Crystal record: CsRbK2ZnAs2 (R3m)

CsRbK2ZnAs2 was modelled from Cs2K2BeAs2 (R-3m; itself a constructed crystal) by replacing 50% of the Cs by Rb in an ordered pattern, then replacing Be by Zn.

Our DFT code relaxed the cell in r2SCAN, with our DFT code's soft PAW datasets, plane waves to 500 eV, Gaussian smearing of 0.1 eV. A copy was also relaxed with the hybrid HSE06 (our DFT code) and PBEsol (our DFT code).

Computing times, on virtual CPUs of a shared AMD EPYC server
Method | k-points | One run
r2SCAN (our DFT code) | 7×7×7 | 2.4 min on 1 CPU
PBEsol (our DFT code) | 7×7×7 | 74 s on 1 CPU
SCAN+rVV10 (VASP) | 7×7×7 | not given
TPSS (VASP) | 7×7×7 | not given
HSE06 (our DFT code) | 7×7×7 | 57 s on 12 CPUs
One run is the wall time to compute the 7-atom cell from scratch, at fixed geometry with those k-points, plus any analysis of its bands, orbitals and charges, which differs between methods.

The crystal is trigonal (R3m). Its primitive cell in fractional coordinates:
a, b, c = 5.849, 5.849, 10.102 Å; α, β, γ = 90°, 106.83°, 120°
Zn 0.9993 0.9996 0.9989
K 0.7576 0.3788 0.1364
K 0.2416 0.6208 0.8624
As 0.1589 0.0795 0.2384
As 0.839 0.9195 0.7585
Rb 0.4168 0.2084 0.6253
Cs 0.5868 0.7934 0.3802

Property | Method and value
Band gap (eV) | r2SCAN gives 0.95, HSE06 gives 1.17, PBEsol gives 0.61
Formation energy (eV/atom) | r2SCAN gives −0.578, HSE06 gives −0.496, PBEsol gives −0.415
Volume per atom (Å³) | r2SCAN gives 40.30, HSE06 gives 40.97, PBEsol gives 38.94
Harmonic-mean electron mass (m_e) | r2SCAN gives 0.278, HSE06 gives 0.264, PBEsol gives 0.252
Harmonic-mean hole mass (m_e) | r2SCAN gives 1.54, HSE06 gives 1.46, PBEsol gives 1.36

In r2SCAN the gap is indirect; the valence edge is mainly As p; the conduction edge is mainly K s, Cs s, Rb s and As s.

At 0 K, r2SCAN finds no imaginary vibration at the zone centre.